Relaxed structures from a DFT study of these cases:
- dichlorobis(cyclopentadienyl)hafnium adsorbed on a full inhibitor layer of acetic acid (bound by AcOH → C2H3O2* + ½ H2; 7.6 per nm²) on bare Ru(0001)
- the reaction [C2H3O2]* + HfCp2Cl2 → Cl* + [C2H3O2]Hf(C5H5)2Cl* (HfCp2Cl2 = dichlorobis(cyclopentadienyl)hafnium) at a full inhibitor layer of acetic acid (bound by AcOH → C2H3O2* + ½ H2; 7.6 per nm²) on bare Ru(0001)
- the reaction HfCp2Cl2 → Hf(C5H5)2Cl* + Cl* (HfCp2Cl2 = dichlorobis(cyclopentadienyl)hafnium) at a full inhibitor layer of acetic acid (bound by AcOH → C2H3O2* + ½ H2; 7.6 per nm²) on bare Ru(0001)
- the reaction HfCp2Cl2 → C10H9Cl2Hf* + H* (by C-H scission; HfCp2Cl2 = dichlorobis(cyclopentadienyl)hafnium) at a full inhibitor layer of acetic acid (bound by AcOH → C2H3O2* + ½ H2; 7.6 per nm²) on bare Ru(0001)
- dichlorobis(cyclopentadienyl)hafnium adsorbed on a full inhibitor layer of acetic acid (bound by AcOH → C2H3O2* + ½ H2; 7.6 per nm²), less one molecule per cell, on bare Ru(0001)
- the reaction HfCp2Cl2 → Hf(C5H5)2Cl* + Cl* (HfCp2Cl2 = dichlorobis(cyclopentadienyl)hafnium) at a full inhibitor layer of acetic acid (bound by AcOH → C2H3O2* + ½ H2; 7.6 per nm²), less one molecule per cell, on bare Ru(0001)
- the reaction [C2H3O2]* + HfCp2Cl2 → Cl* + [C2H3O2]Hf(C5H5)2Cl* (HfCp2Cl2 = dichlorobis(cyclopentadienyl)hafnium) at a full inhibitor layer of acetic acid (bound by AcOH → C2H3O2* + ½ H2; 7.6 per nm²), less one molecule per cell, on bare Ru(0001)
- the reaction HfCp2Cl2 → C10H9Cl2Hf* + H* (by C-H scission; HfCp2Cl2 = dichlorobis(cyclopentadienyl)hafnium) at a full inhibitor layer of acetic acid (bound by AcOH → C2H3O2* + ½ H2; 7.6 per nm²), less one molecule per cell, on bare Ru(0001)

They can include metastable forms and reference structures, such as a clean host or a free molecule. Learned potentials proposed many of the starting structures, and made any amorphous part.

A slab (C34Cl2H46HfO24Ru100), relaxed in r2SCAN+rVV10 with the first 50 atoms held:
207
Lattice="13.485 0 0 -6.7425 11.6784 0 0 0 30" pbc="T T F"
Ru 0 1.557 6
Ru 2.697 1.557 6
Ru 5.394 1.557 6
Ru 8.091 1.557 6
Ru 10.788 1.557 6
Ru -1.349 3.893 6
Ru 1.348 3.893 6
Ru 4.045 3.893 6
Ru 6.742 3.893 6
Ru 9.439 3.893 6
Ru -2.697 6.229 6
Ru 0 6.229 6
Ru 2.697 6.229 6
Ru 5.394 6.229 6
Ru 8.091 6.229 6
Ru -4.046 8.564 6
Ru -1.349 8.564 6
Ru 1.348 8.564 6
Ru 4.045 8.564 6
Ru 6.742 8.564 6
Ru -5.394 10.9 6
Ru -2.697 10.9 6
Ru 0 10.9 6
Ru 2.697 10.9 6
Ru 5.394 10.9 6
Ru 1.348 0.779 8.126
Ru 4.045 0.779 8.126
Ru 6.742 0.779 8.126
Ru 9.439 0.779 8.126
Ru 12.136 0.779 8.126
Ru 0 3.114 8.126
Ru 2.697 3.114 8.126
Ru 5.394 3.114 8.126
Ru 8.091 3.114 8.126
Ru 10.788 3.114 8.126
Ru -1.349 5.45 8.126
Ru 1.348 5.45 8.126
Ru 4.045 5.45 8.126
Ru 6.742 5.45 8.126
Ru 9.439 5.45 8.126
Ru -2.697 7.786 8.126
Ru 0 7.786 8.126
Ru 2.697 7.786 8.126
Ru 5.394 7.786 8.126
Ru 8.091 7.786 8.126
Ru -4.046 10.121 8.126
Ru -1.349 10.121 8.126
Ru 1.348 10.121 8.126
Ru 4.045 10.121 8.126
Ru 6.742 10.121 8.126
Ru 0.004 1.562 10.246
Ru 4.049 3.887 10.245
Ru 2.686 6.226 10.241
Ru 5.389 6.223 10.245
Ru 4.044 8.568 10.243
Ru 5.401 10.907 10.249
Ru 2.703 1.551 10.256
Ru 5.4 1.554 10.26
Ru 8.091 1.554 10.257
Ru 10.791 1.561 10.261
Ru -1.348 3.893 10.257
Ru 1.351 3.897 10.252
Ru 6.747 3.894 10.258
Ru 9.443 3.888 10.266
Ru -2.705 6.229 10.253
Ru -0.005 6.231 10.252
Ru 8.092 6.222 10.253
Ru -4.043 8.56 10.254
Ru -1.35 8.567 10.258
Ru 1.35 8.566 10.253
Ru 6.748 8.566 10.25
Ru -5.402 10.894 10.261
Ru -2.696 10.899 10.263
Ru -0.005 10.899 10.261
Ru 2.696 10.905 10.257
Ru 5.392 7.781 12.234
Ru 1.352 0.751 12.283
Ru 4.075 0.795 12.306
Ru 6.776 0.752 12.302
Ru 9.485 0.795 12.313
Ru 12.143 0.779 12.284
Ru 0.037 3.114 12.293
Ru 2.678 3.12 12.288
Ru 5.394 3.094 12.291
Ru 8.097 3.12 12.295
Ru 10.822 3.139 12.31
Ru -1.371 5.445 12.285
Ru 4.036 5.444 12.262
Ru 9.398 5.439 12.311
Ru 1.334 5.482 12.292
Ru 6.684 5.472 12.302
Ru -2.694 7.795 12.296
Ru 0.023 7.774 12.29
Ru 2.735 7.802 12.285
Ru 8.084 7.785 12.279
Ru -4.065 10.145 12.302
Ru -1.369 10.095 12.308
Ru 1.338 10.135 12.294
Ru 4.046 10.103 12.275
Ru 6.725 10.073 12.309
O 1.392 0.583 14.337
O 12.027 0.748 14.321
O 8.12 3.284 14.34
O -1.46 5.335 14.341
O 4.101 5.466 14.299
O 0.177 7.638 14.347
O 7.972 7.843 14.326
O -2.634 7.948 14.349
O 4.012 9.932 14.335
O 6.941 0.564 14.363
O 9.781 0.839 14.392
O 4.226 0.966 14.387
O 5.333 2.918 14.351
O 0.258 3.101 14.354
O 2.499 3.148 14.352
O 11.007 3.339 14.398
O 9.125 5.296 14.383
O 6.335 5.629 14.405
O 1.296 5.697 14.357
O 2.995 7.942 14.376
O 6.652 9.658 14.406
O -1.49 9.883 14.372
O 1.264 10.271 14.366
O -4.171 10.361 14.393
C 10.923 0.801 14.928
C 4.824 1.927 14.939
C 1.379 3.109 14.929
C -1.955 4.348 14.945
C 8.542 4.317 14.926
C 5.187 5.545 14.928
C 0.786 6.698 14.926
C 7.291 8.703 14.938
C -2.078 8.916 14.932
C 3.509 8.949 14.936
C -4.759 11.332 14.944
C 0.719 11.251 14.941
C 11.026 0.811 16.426
C 4.967 1.913 16.436
C 1.375 3.107 16.429
C 8.328 4.336 16.414
C -1.919 4.424 16.444
C 5.037 5.597 16.419
C 0.893 6.785 16.421
C 7.219 8.521 16.43
C -2.097 8.908 16.434
C 3.594 8.98 16.435
C 0.662 11.242 16.44
C -4.794 11.406 16.443
H 7.289 4.074 16.599
H 6.573 7.669 16.641
H 11.775 1.548 16.715
H 6.008 2.124 16.68
H 4.431 4.751 16.74
H 4.476 6.492 16.685
H 0.957 7.831 16.717
H 4.642 9.017 16.73
H -0.383 11.244 16.744
H 7.873 0.47 16.827
H 2.584 0.552 16.761
H 4.677 0.95 16.85
H 0.535 2.524 16.803
H 2.308 2.714 16.821
H 1.279 4.136 16.775
H -0.881 4.416 16.768
H 8.562 5.314 16.831
H -2.368 5.369 16.755
H 1.767 6.24 16.775
H -2.828 8.187 16.797
H 8.211 8.276 16.808
H -1.106 8.628 16.792
H -2.323 9.906 16.805
H 3.127 9.894 16.798
H 1.148 10.359 16.845
H 4.641 11.513 16.754
H -5.813 11.631 16.76
H 10.07 1.035 16.895
H 4.343 2.695 16.871
H 8.946 3.567 16.879
H 11.045 3.59 16.903
H 5.991 5.607 16.937
H -0.005 6.359 16.871
H 3.12 8.117 16.89
H 6.824 9.401 16.93
H -4.447 10.484 16.898
H 5.793 3.7 18.543
H 7.406 5.716 19.237
Cl 2.971 4.69 19.303
C 6.076 3.97 19.548
Cl 5.186 7.592 19.479
C 6.924 5.029 19.914
C 5.609 3.348 20.735
H 4.926 2.513 20.78
Hf 4.622 5.645 20.759
H 2.387 7.836 21.159
C 6.971 5.088 21.329
C 6.18 4.023 21.832
H 1.645 5.345 21.794
C 2.914 7.165 21.82
H 7.532 5.8 21.916
C 2.525 5.852 22.153
H 4.717 8.345 22.378
C 4.15 7.431 22.46
H 6.029 3.781 22.873
C 3.533 5.286 22.964
C 4.534 6.276 23.166
H 3.529 4.288 23.375
H 5.431 6.162 23.755

A slab (C34Cl2H46HfO24Ru100), relaxed in r2SCAN+rVV10 with the first 50 atoms held:
207
Lattice="13.485 0 0 -6.7425 11.6784 0 0 0 30" pbc="T T F"
Ru 0 1.557 6
Ru 2.697 1.557 6
Ru 5.394 1.557 6
Ru 8.091 1.557 6
Ru 10.788 1.557 6
Ru -1.349 3.893 6
Ru 1.348 3.893 6
Ru 4.045 3.893 6
Ru 6.742 3.893 6
Ru 9.439 3.893 6
Ru -2.697 6.229 6
Ru 0 6.229 6
Ru 2.697 6.229 6
Ru 5.394 6.229 6
Ru 8.091 6.229 6
Ru -4.046 8.564 6
Ru -1.349 8.564 6
Ru 1.348 8.564 6
Ru 4.045 8.564 6
Ru 6.742 8.564 6
Ru -5.394 10.9 6
Ru -2.697 10.9 6
Ru 0 10.9 6
Ru 2.697 10.9 6
Ru 5.394 10.9 6
Ru 1.348 0.779 8.126
Ru 4.045 0.779 8.126
Ru 6.742 0.779 8.126
Ru 9.439 0.779 8.126
Ru 12.136 0.779 8.126
Ru 0 3.114 8.126
Ru 2.697 3.114 8.126
Ru 5.394 3.114 8.126
Ru 8.091 3.114 8.126
Ru 10.788 3.114 8.126
Ru -1.349 5.45 8.126
Ru 1.348 5.45 8.126
Ru 4.045 5.45 8.126
Ru 6.742 5.45 8.126
Ru 9.439 5.45 8.126
Ru -2.697 7.786 8.126
Ru 0 7.786 8.126
Ru 2.697 7.786 8.126
Ru 5.394 7.786 8.126
Ru 8.091 7.786 8.126
Ru -4.046 10.121 8.126
Ru -1.349 10.121 8.126
Ru 1.348 10.121 8.126
Ru 4.045 10.121 8.126
Ru 6.742 10.121 8.126
Ru 0.003 1.562 10.247
Ru 4.05 3.888 10.247
Ru -0.004 6.23 10.25
Ru 2.687 6.223 10.24
Ru 5.388 6.223 10.245
Ru 1.349 8.566 10.249
Ru 4.045 8.569 10.241
Ru 6.748 8.566 10.249
Ru 5.399 10.908 10.248
Ru 2.702 1.552 10.255
Ru 5.4 1.554 10.26
Ru 8.089 1.555 10.257
Ru 10.791 1.561 10.259
Ru -1.349 3.893 10.255
Ru 1.351 3.895 10.251
Ru 6.748 3.893 10.258
Ru 9.442 3.887 10.266
Ru -2.704 6.229 10.25
Ru 8.093 6.222 10.252
Ru -4.044 8.558 10.253
Ru -1.35 8.568 10.256
Ru -5.402 10.896 10.257
Ru -2.696 10.898 10.259
Ru -0.005 10.899 10.26
Ru 2.696 10.904 10.256
Ru 5.392 7.781 12.231
Ru 1.353 0.75 12.285
Ru 4.075 0.793 12.299
Ru 6.777 0.751 12.305
Ru 9.485 0.795 12.306
Ru 12.143 0.778 12.286
Ru 0.037 3.113 12.29
Ru 2.679 3.119 12.289
Ru 5.395 3.091 12.293
Ru 8.097 3.122 12.299
Ru 10.822 3.141 12.309
Ru -1.371 5.446 12.282
Ru 4.037 5.445 12.27
Ru 9.398 5.442 12.307
Ru 1.335 5.48 12.288
Ru 6.684 5.471 12.299
Ru -2.694 7.795 12.295
Ru 0.022 7.774 12.285
Ru 2.733 7.8 12.275
Ru 8.081 7.787 12.282
Ru -4.064 10.145 12.295
Ru -1.368 10.094 12.307
Ru 1.338 10.135 12.29
Ru 4.046 10.102 12.279
Ru 6.725 10.078 12.3
O 1.4 0.575 14.344
O 12.02 0.752 14.332
O 0.258 3.096 14.349
O 8.128 3.302 14.348
O -1.453 5.336 14.337
O 4.116 5.465 14.32
O 0.178 7.637 14.341
O 7.944 7.859 14.338
O -2.634 7.952 14.346
O 6.948 0.561 14.372
O 9.774 0.845 14.376
O 4.223 0.952 14.371
O 5.335 2.9 14.356
O 2.498 3.143 14.355
O 11.012 3.343 14.398
O 9.138 5.311 14.374
O 6.351 5.607 14.398
O 1.297 5.693 14.353
O 2.989 7.926 14.356
O 6.65 9.696 14.382
O -1.486 9.885 14.371
O 4.014 9.914 14.356
O 1.273 10.269 14.358
O -4.165 10.352 14.378
C 10.912 0.824 14.925
C 4.826 1.904 14.936
C 1.377 3.099 14.93
C -1.937 4.345 14.944
C 8.555 4.337 14.928
C 5.211 5.504 14.935
C 0.789 6.697 14.917
C 7.257 8.729 14.928
C -2.086 8.924 14.931
C 3.515 8.916 14.932
C -4.744 11.322 14.941
C 0.754 11.26 14.943
C 10.966 0.87 16.426
C 4.956 1.855 16.432
C 1.366 3.082 16.429
C -1.872 4.412 16.442
C 8.367 4.371 16.418
C 5.12 5.428 16.432
C 0.908 6.796 16.41
C 7.099 8.552 16.413
C -2.129 8.918 16.432
C 3.57 8.89 16.436
C 0.82 11.255 16.443
C -4.744 11.379 16.441
H 7.354 4.051 16.645
H 6.308 7.818 16.567
H 11.904 1.323 16.742
H 5.927 2.257 16.718
H 5.064 4.377 16.713
H -0.83 4.502 16.74
H 1 7.844 16.692
H 1.866 11.315 16.74
H 1.016 0.017 16.792
H 2.724 0.449 16.755
H 4.856 0.832 16.787
H 10.115 1.422 16.822
H 0.455 2.616 16.798
H 2.232 2.557 16.818
H 1.417 4.109 16.793
H -2.399 5.308 16.775
H 8.553 5.369 16.812
H 4.199 5.893 16.779
H 1.766 6.229 16.767
H 3.546 7.866 16.802
H 8.012 8.147 16.846
H -3.011 8.38 16.776
H -1.244 8.396 16.8
H 2.693 9.41 16.822
H 4.464 9.405 16.784
H -2.118 9.935 16.819
H 0.403 10.32 16.82
H 4.191 11.528 16.809
H 7.032 0.42 16.868
H 4.184 2.469 16.896
H 11.187 3.53 16.906
H 9.048 3.658 16.883
H 5.991 5.865 16.912
H 0 6.398 16.868
H 6.814 9.482 16.899
H -4.468 10.422 16.873
H 5.118 7.729 18.558
H 1.132 7.071 18.953
H 5.836 5.235 19.247
Cl 2.958 4.781 19.379
H 2.761 9.147 19.401
C 5.357 7.388 19.553
C 5.758 6.077 19.916
C 1.413 7.457 19.918
C 2.287 8.536 20.155
C 5.35 8.177 20.728
H 5.11 9.227 20.781
Hf 3.498 6.519 20.955
C 1.026 6.918 21.167
H 0.406 6.048 21.317
C 5.953 6.047 21.306
C 2.429 8.679 21.564
C 5.688 7.346 21.816
H 6.206 5.181 21.894
H 3.018 9.425 22.075
C 1.637 7.688 22.181
H 5.735 7.638 22.854
Cl 3.388 5.213 22.96
H 1.558 7.513 23.241

A slab (C32Cl2H43HfO22Ru100), relaxed in r2SCAN+rVV10 with the first 50 atoms held:
200
Lattice="13.485 0 0 -6.7425 11.6784 0 0 0 30" pbc="T T F"
Ru 0 1.557 6
Ru 2.697 1.557 6
Ru 5.394 1.557 6
Ru 8.091 1.557 6
Ru 10.788 1.557 6
Ru -1.349 3.893 6
Ru 1.348 3.893 6
Ru 4.045 3.893 6
Ru 6.742 3.893 6
Ru 9.439 3.893 6
Ru -2.697 6.229 6
Ru 0 6.229 6
Ru 2.697 6.229 6
Ru 5.394 6.229 6
Ru 8.091 6.229 6
Ru -4.046 8.564 6
Ru -1.349 8.564 6
Ru 1.348 8.564 6
Ru 4.045 8.564 6
Ru 6.742 8.564 6
Ru -5.394 10.9 6
Ru -2.697 10.9 6
Ru 0 10.9 6
Ru 2.697 10.9 6
Ru 5.394 10.9 6
Ru 1.348 0.779 8.126
Ru 4.045 0.779 8.126
Ru 6.742 0.779 8.126
Ru 9.439 0.779 8.126
Ru 12.136 0.779 8.126
Ru 0 3.114 8.126
Ru 2.697 3.114 8.126
Ru 5.394 3.114 8.126
Ru 8.091 3.114 8.126
Ru 10.788 3.114 8.126
Ru -1.349 5.45 8.126
Ru 1.348 5.45 8.126
Ru 4.045 5.45 8.126
Ru 6.742 5.45 8.126
Ru 9.439 5.45 8.126
Ru -2.697 7.786 8.126
Ru 0 7.786 8.126
Ru 2.697 7.786 8.126
Ru 5.394 7.786 8.126
Ru 8.091 7.786 8.126
Ru -4.046 10.121 8.126
Ru -1.349 10.121 8.126
Ru 1.348 10.121 8.126
Ru 4.045 10.121 8.126
Ru 6.742 10.121 8.126
Ru 0.003 1.564 10.246
Ru 2.69 6.225 10.249
Ru 5.389 6.226 10.248
Ru -4.046 8.557 10.249
Ru 4.048 8.565 10.243
Ru 6.747 8.562 10.245
Ru -5.394 10.898 10.244
Ru 5.396 10.906 10.242
Ru 2.703 1.554 10.256
Ru 5.4 1.553 10.261
Ru 8.09 1.553 10.258
Ru 10.79 1.561 10.261
Ru -1.349 3.892 10.258
Ru 1.351 3.898 10.256
Ru 4.053 3.89 10.252
Ru 6.746 3.895 10.26
Ru 9.44 3.89 10.268
Ru -2.705 6.228 10.252
Ru -0.003 6.23 10.254
Ru 8.088 6.227 10.257
Ru -1.351 8.566 10.259
Ru 1.352 8.567 10.253
Ru -2.699 10.894 10.261
Ru -0.005 10.897 10.263
Ru 2.699 10.902 10.259
Ru 5.43 7.802 12.246
Ru 1.35 0.743 12.28
Ru 6.773 0.746 12.307
Ru 4.065 0.784 12.303
Ru 9.485 0.788 12.31
Ru 12.142 0.776 12.285
Ru 0.036 3.112 12.295
Ru 2.679 3.122 12.289
Ru 5.394 3.082 12.301
Ru 8.095 3.12 12.296
Ru 10.819 3.141 12.312
Ru -1.372 5.446 12.282
Ru 4.047 5.45 12.283
Ru 9.392 5.449 12.315
Ru 1.337 5.483 12.302
Ru 6.69 5.488 12.316
Ru -2.708 7.792 12.297
Ru 0.024 7.775 12.288
Ru 2.74 7.806 12.287
Ru 8.065 7.796 12.274
Ru -4.099 10.118 12.298
Ru -1.379 10.092 12.313
Ru 1.342 10.132 12.298
Ru 4.076 10.093 12.289
Ru 6.73 10.088 12.252
O 1.329 0.515 14.337
O 12.021 0.739 14.341
O 8.133 3.284 14.335
O -1.453 5.339 14.334
O 4.145 5.469 14.338
O 0.169 7.648 14.341
O 6.937 0.545 14.366
O 9.775 0.82 14.382
O 4.18 0.923 14.376
O 5.313 2.865 14.364
O 0.256 3.086 14.362
O 2.496 3.131 14.352
O 11.015 3.343 14.41
O 9.118 5.309 14.395
O 6.38 5.619 14.417
O 1.295 5.709 14.378
O -2.67 7.939 14.351
O 3.008 7.944 14.368
O 4.194 9.845 14.374
O -1.542 9.883 14.376
O -4.397 10.199 14.38
O 1.295 10.268 14.371
C 10.91 0.798 14.933
C 4.776 1.881 14.942
C 1.379 3.07 14.932
C -1.922 4.345 14.946
C 8.558 4.309 14.932
C 0.777 6.715 14.931
C -2.114 8.907 14.94
C 3.662 8.852 14.943
C -4.95 11.188 14.939
C 0.755 11.253 14.944
C 5.239 5.52 14.955
C 10.952 0.818 16.435
C 4.864 1.862 16.441
C 1.406 2.98 16.431
C 8.402 4.285 16.425
C -1.817 4.418 16.444
C 0.874 6.845 16.425
C 3.896 8.724 16.425
C -2.13 8.904 16.44
C -5.092 11.163 16.43
C 0.76 11.279 16.445
C 5.169 5.48 16.456
H 4.966 8.832 16.617
H 0.767 0.052 16.722
H 5.9 2.034 16.732
H 2.118 2.217 16.732
H 7.453 3.814 16.669
H -0.78 4.613 16.706
H 1.166 7.866 16.666
H 7.89 0.561 16.786
H 4.524 0.909 16.841
H 11.907 1.218 16.772
H 10.124 1.404 16.83
H 0.421 2.738 16.822
H 4.254 2.67 16.846
H 9.195 3.668 16.849
H 1.742 3.937 16.836
H 5.543 4.516 16.795
H -2.417 5.263 16.788
H 8.45 5.292 16.831
H 4.136 5.591 16.78
H 1.594 6.139 16.833
H 3.545 7.764 16.789
H -2.657 8.028 16.812
H -1.103 8.919 16.805
H -2.628 9.805 16.8
H -5.145 10.139 16.786
H 1.362 10.466 16.845
H -0.265 11.179 16.801
H 4.113 11.472 16.799
H 11.336 3.5 16.921
H 5.807 6.255 16.882
H -0.109 6.668 16.864
H -4.217 11.634 16.881
H 3.375 9.522 16.955
Cl 7.968 7.748 17.546
H 6.073 10.171 18.376
H 9.355 5.538 18.836
H 5.187 7.706 18.953
C 6.111 9.696 19.345
C 5.65 8.389 19.649
H -2.33 7.336 19.667
Cl -3.804 10.14 19.687
C 9.338 6.064 19.777
Hf 8.151 8.298 19.863
C -3.197 7.004 20.216
C 6.674 10.242 20.513
H -6.345 11.21 20.595
H 7.44 5.35 20.696
C 8.314 5.983 20.749
C 5.943 8.128 21.002
H 5.714 7.219 21.535
C -3.61 7.485 21.486
C 6.6 9.269 21.537
C 8.664 6.848 21.821
H -3.1 8.234 22.072
H 6.952 9.387 22.551
H 8.098 6.998 22.726

A slab (C32Cl2H43HfO22Ru100), relaxed in r2SCAN+rVV10 with the first 50 atoms held:
200
Lattice="13.485 0 0 -6.7425 11.6784 0 0 0 30" pbc="T T F"
Ru 0 1.557 6
Ru 2.697 1.557 6
Ru 5.394 1.557 6
Ru 8.091 1.557 6
Ru 10.788 1.557 6
Ru -1.349 3.893 6
Ru 1.348 3.893 6
Ru 4.045 3.893 6
Ru 6.742 3.893 6
Ru 9.439 3.893 6
Ru -2.697 6.229 6
Ru 0 6.229 6
Ru 2.697 6.229 6
Ru 5.394 6.229 6
Ru 8.091 6.229 6
Ru -4.046 8.564 6
Ru -1.349 8.564 6
Ru 1.348 8.564 6
Ru 4.045 8.564 6
Ru 6.742 8.564 6
Ru -5.394 10.9 6
Ru -2.697 10.9 6
Ru 0 10.9 6
Ru 2.697 10.9 6
Ru 5.394 10.9 6
Ru 1.348 0.779 8.126
Ru 4.045 0.779 8.126
Ru 6.742 0.779 8.126
Ru 9.439 0.779 8.126
Ru 12.136 0.779 8.126
Ru 0 3.114 8.126
Ru 2.697 3.114 8.126
Ru 5.394 3.114 8.126
Ru 8.091 3.114 8.126
Ru 10.788 3.114 8.126
Ru -1.349 5.45 8.126
Ru 1.348 5.45 8.126
Ru 4.045 5.45 8.126
Ru 6.742 5.45 8.126
Ru 9.439 5.45 8.126
Ru -2.697 7.786 8.126
Ru 0 7.786 8.126
Ru 2.697 7.786 8.126
Ru 5.394 7.786 8.126
Ru 8.091 7.786 8.126
Ru -4.046 10.121 8.126
Ru -1.349 10.121 8.126
Ru 1.348 10.121 8.126
Ru 4.045 10.121 8.126
Ru 6.742 10.121 8.126
Ru 0.004 1.563 10.246
Ru -2.704 6.227 10.249
Ru 2.689 6.225 10.248
Ru 5.389 6.226 10.248
Ru -4.045 8.556 10.247
Ru 4.049 8.566 10.244
Ru 6.746 8.562 10.244
Ru -5.394 10.898 10.244
Ru 5.396 10.906 10.241
Ru 2.703 1.553 10.258
Ru 5.4 1.553 10.262
Ru 8.089 1.556 10.26
Ru 10.79 1.56 10.261
Ru -1.35 3.891 10.257
Ru 1.352 3.898 10.255
Ru 4.053 3.889 10.252
Ru 6.748 3.895 10.263
Ru 9.438 3.888 10.269
Ru -0.002 6.23 10.253
Ru 8.087 6.227 10.255
Ru -1.35 8.567 10.258
Ru 1.352 8.567 10.253
Ru -2.698 10.895 10.26
Ru -0.004 10.898 10.262
Ru 2.699 10.902 10.26
Ru 5.43 7.802 12.246
Ru 1.349 0.739 12.285
Ru 6.774 0.748 12.306
Ru 4.066 0.782 12.305
Ru 9.484 0.789 12.309
Ru 12.142 0.776 12.286
Ru 0.036 3.109 12.293
Ru 2.679 3.121 12.289
Ru 5.394 3.083 12.3
Ru 8.095 3.124 12.307
Ru 10.817 3.141 12.311
Ru -1.372 5.445 12.282
Ru 4.045 5.449 12.277
Ru 1.337 5.482 12.301
Ru 6.688 5.491 12.317
Ru 9.393 5.455 12.306
Ru -2.706 7.79 12.294
Ru 0.025 7.775 12.288
Ru 2.74 7.805 12.288
Ru 8.066 7.796 12.27
Ru -4.097 10.114 12.29
Ru -1.379 10.093 12.309
Ru 1.342 10.132 12.298
Ru 4.076 10.092 12.29
Ru 6.729 10.089 12.25
O 12.016 0.737 14.342
O -1.451 5.331 14.332
O 4.132 5.463 14.326
O 0.166 7.643 14.34
O -2.67 7.938 14.348
O 1.331 0.487 14.355
O 6.933 0.547 14.364
O 9.77 0.819 14.38
O 4.181 0.926 14.381
O 5.311 2.87 14.361
O 0.254 3.07 14.356
O 2.492 3.122 14.353
O 8.139 3.325 14.359
O 11.009 3.341 14.401
O 9.128 5.349 14.38
O 6.365 5.643 14.423
O 1.29 5.703 14.375
O 3.003 7.945 14.372
O 4.195 9.841 14.374
O -1.544 9.884 14.37
O -4.406 10.163 14.366
O 1.288 10.269 14.372
C 10.904 0.794 14.933
C 4.772 1.889 14.942
C 1.374 3.047 14.93
C -1.915 4.333 14.943
C 8.579 4.354 14.937
C 0.768 6.706 14.931
C -2.121 8.911 14.936
C 3.643 8.861 14.949
C -4.966 11.142 14.936
C 0.736 11.248 14.944
C 5.219 5.534 14.95
C 10.939 0.806 16.435
C 4.855 1.887 16.443
C 1.391 2.927 16.427
C -1.794 4.384 16.437
C 8.459 4.362 16.434
C 5.125 5.52 16.45
C 0.849 6.824 16.426
C 3.809 8.776 16.442
C -2.154 8.922 16.434
C -5.144 11.061 16.423
C 0.709 11.261 16.445
H 5.896 2.038 16.732
H 2.158 2.216 16.722
H 7.439 4.098 16.701
H -0.748 4.539 16.691
H 1.131 7.845 16.68
H 4.838 9.025 16.709
H -6.114 11.479 16.694
H 7.903 0.509 16.802
H 11.897 1.191 16.78
H 10.119 1.404 16.827
H 0.422 2.603 16.797
H 4.266 2.717 16.832
H 9.117 3.595 16.845
H 5.53 4.581 16.822
H -2.356 5.241 16.811
H 8.731 5.331 16.845
H 4.083 5.598 16.753
H 1.575 6.122 16.833
H 3.553 7.786 16.806
H -2.725 8.079 16.817
H -1.132 8.871 16.814
H -2.591 9.858 16.782
H -5.049 10.03 16.753
H -0.329 11.235 16.775
H 4.081 11.46 16.793
H 4.488 0.949 16.856
H 11.333 3.472 16.906
H 1.644 3.898 16.859
H 5.712 6.334 16.875
H -0.134 6.632 16.858
H 3.153 9.508 16.917
H 1.236 10.401 16.851
H -4.368 11.647 16.918
H 8.053 7.695 17.369
C 7.524 7.718 18.312
H 7.077 9.876 18.593
H 7.524 5.577 18.923
C 7.004 8.862 18.952
C 7.244 6.597 19.135
Cl -3.06 6.537 19.327
Cl -3.701 10.095 19.71
C 6.436 8.464 20.182
C 6.568 7.052 20.284
Hf -4.617 7.997 20.422
H 5.957 9.115 20.897
H 6.212 6.438 21.096
H -2.68 6.196 22.173
H -2.142 8.818 22.203
C -3.383 6.984 22.386
C -3.099 8.363 22.404
H 8.192 5.872 22.65
C 8.717 6.815 22.608
C -4.307 9.055 22.674
H -4.42 10.126 22.728
C 8.149 8.102 22.809
H 7.113 8.311 23.023
